Relaxed structures: Li2Po

In Li2Po, a fraction x of the Po atoms was replaced by Te. Every composition used one cell of 12 atoms with 4 of these sites, and the atoms and the lattice relaxed.

Li2Po (Fm-3m), relaxed in r2SCAN (our DFT code):
{"group": "Fm-3m", "cell": {"a": 6.708}, "sites": [["Li", "8c", 0.25, 0.25, 0.25], ["Po", "4a", 0, 0, 0]]}

Li2Po (Fm-3m), relaxed in PBEsol (our DFT code):
{"group": "Fm-3m", "cell": {"a": 6.642}, "sites": [["Li", "8c", 0.25, 0.25, 0.25], ["Po", "4a", 0, 0, 0]]}

Li2Po (Fm-3m), relaxed in optPBE-vdW (VASP):
{"group": "Fm-3m", "cell": {"a": 6.72}, "sites": [["Li", "8c", 0.25, 0.25, 0.25], ["Po", "4a", 0, 0, 0]]}

Li2Po (Fm-3m), relaxed in PBEsol+SOC (VASP):
{"group": "Fm-3m", "cell": {"a": 6.677}, "sites": [["Li", "8c", 0.25, 0.25, 0.25], ["Po", "4a", 0, 0, 0]]}

Li2Po (Fm-3m), relaxed in r2SCAN+rVV10 (VASP):
{"group": "Fm-3m", "cell": {"a": 6.659}, "sites": [["Li", "8c", 0.25, 0.25, 0.25], ["Po", "4a", 0, 0, 0]]}

Li2Po (Fm-3m), relaxed in HSE06 (VASP):
{"group": "Fm-3m", "cell": {"a": 6.674}, "sites": [["Li", "8c", 0.25, 0.25, 0.25], ["Po", "4a", 0, 0, 0]]}

Li2Po (Fm-3m), relaxed in vdW-DF-cx (SIESTA):
{"group": "Fm-3m", "cell": {"a": 6.755}, "sites": [["Li", "8c", 0.25, 0.25, 0.25], ["Po", "4a", 0, 0, 0]]}

Li8Po3Te (Pm-3m), relaxed in PBEsol (our DFT code):
{"group": "Pm-3m", "cell": {"a": 6.592}, "sites": [["Li", "8g", 0.2468, 0.2468, 0.2468], ["Po", "3c", 0, 0.5, 0.5], ["Te", "1a", 0, 0, 0]]}

Li8Po3Te (Pm-3m), relaxed in r2SCAN+rVV10 (VASP):
{"group": "Pm-3m", "cell": {"a": 6.61}, "sites": [["Li", "8g", 0.2462, 0.2462, 0.2462], ["Po", "3c", 0, 0.5, 0.5], ["Te", "1a", 0, 0, 0]]}

Li8Po3Te (Pm-3m), relaxed in HSE06 (VASP):
{"group": "Pm-3m", "cell": {"a": 6.625}, "sites": [["Li", "8g", 0.2472, 0.2472, 0.2472], ["Po", "3c", 0, 0.5, 0.5], ["Te", "1a", 0, 0, 0]]}

Li4PoTe (P4/mmm), relaxed in r2SCAN (our DFT code):
{"group": "P4/mmm", "cell": {"a": 4.671, "c": 6.616}, "sites": [["Li", "4i", 0, 0.5, 0.2443], ["Po", "1d", 0.5, 0.5, 0.5], ["Te", "1a", 0, 0, 0]]}

Li4PoTe (P4/mmm), relaxed in PBEsol (our DFT code):
{"group": "P4/mmm", "cell": {"a": 4.623, "c": 6.55}, "sites": [["Li", "4i", 0, 0.5, 0.2438], ["Po", "1d", 0.5, 0.5, 0.5], ["Te", "1a", 0, 0, 0]]}

Li4PoTe (P4/mmm), relaxed in optPBE-vdW (VASP):
{"group": "P4/mmm", "cell": {"a": 4.683, "c": 6.631}, "sites": [["Li", "4i", 0, 0.5, 0.2443], ["Po", "1d", 0.5, 0.5, 0.5], ["Te", "1a", 0, 0, 0]]}

Li4PoTe (P4/mmm), relaxed in PBEsol+SOC (VASP):
{"group": "P4/mmm", "cell": {"a": 4.639, "c": 6.58}, "sites": [["Li", "4i", 0, 0.5, 0.2433], ["Po", "1d", 0.5, 0.5, 0.5], ["Te", "1a", 0, 0, 0]]}

Li4PoTe (P4/mmm), relaxed in r2SCAN+rVV10 (VASP):
{"group": "P4/mmm", "cell": {"a": 4.618, "c": 6.612}, "sites": [["Li", "4i", 0, 0.5, 0.2438], ["Po", "1d", 0.5, 0.5, 0.5], ["Te", "1a", 0, 0, 0]]}

Li4PoTe (P4/mmm), relaxed in HSE06 (VASP):
{"group": "P4/mmm", "cell": {"a": 4.649, "c": 6.582}, "sites": [["Li", "4i", 0, 0.5, 0.2444], ["Po", "1d", 0.5, 0.5, 0.5], ["Te", "1a", 0, 0, 0]]}

Li4PoTe (P4/mmm), relaxed in vdW-DF-cx (SIESTA):
{"group": "P4/mmm", "cell": {"a": 4.708, "c": 6.672}, "sites": [["Li", "4i", 0, 0.5, 0.2442], ["Po", "1d", 0.5, 0.5, 0.5], ["Te", "1a", 0, 0, 0]]}

Li8PoTe3 (Pm-3m), relaxed in PBEsol (our DFT code):
{"group": "Pm-3m", "cell": {"a": 6.493}, "sites": [["Li", "8g", 0.247, 0.247, 0.247], ["Po", "1b", 0.5, 0.5, 0.5], ["Te", "3d", 0, 0, 0.5]]}

Li8PoTe3 (Pm-3m), relaxed in r2SCAN+rVV10 (VASP):
{"group": "Pm-3m", "cell": {"a": 6.523}, "sites": [["Li", "8g", 0.2464, 0.2464, 0.2464], ["Po", "1b", 0.5, 0.5, 0.5], ["Te", "3d", 0, 0, 0.5]]}

Li8PoTe3 (Pm-3m), relaxed in HSE06 (VASP):
{"group": "Pm-3m", "cell": {"a": 6.529}, "sites": [["Li", "8g", 0.2472, 0.2472, 0.2472], ["Po", "1b", 0.5, 0.5, 0.5], ["Te", "3d", 0, 0, 0.5]]}

Li2Te (Fm-3m), relaxed in optPBE-vdW (VASP):
{"group": "Fm-3m", "cell": {"a": 6.53}, "sites": [["Li", "8c", 0.25, 0.25, 0.25], ["Te", "4a", 0, 0, 0]]}

Li2Te (Fm-3m), relaxed in r2SCAN+rVV10 (VASP):
{"group": "Fm-3m", "cell": {"a": 6.466}, "sites": [["Li", "8c", 0.25, 0.25, 0.25], ["Te", "4a", 0, 0, 0]]}

Li2Te (Fm-3m), relaxed in HSE06 (VASP):
{"group": "Fm-3m", "cell": {"a": 6.479}, "sites": [["Li", "8c", 0.25, 0.25, 0.25], ["Te", "4a", 0, 0, 0]]}

Li2Te (Fm-3m), relaxed in vdW-DF-cx (SIESTA):
{"group": "Fm-3m", "cell": {"a": 6.571}, "sites": [["Li", "8c", 0.25, 0.25, 0.25], ["Te", "4a", 0, 0, 0]]}
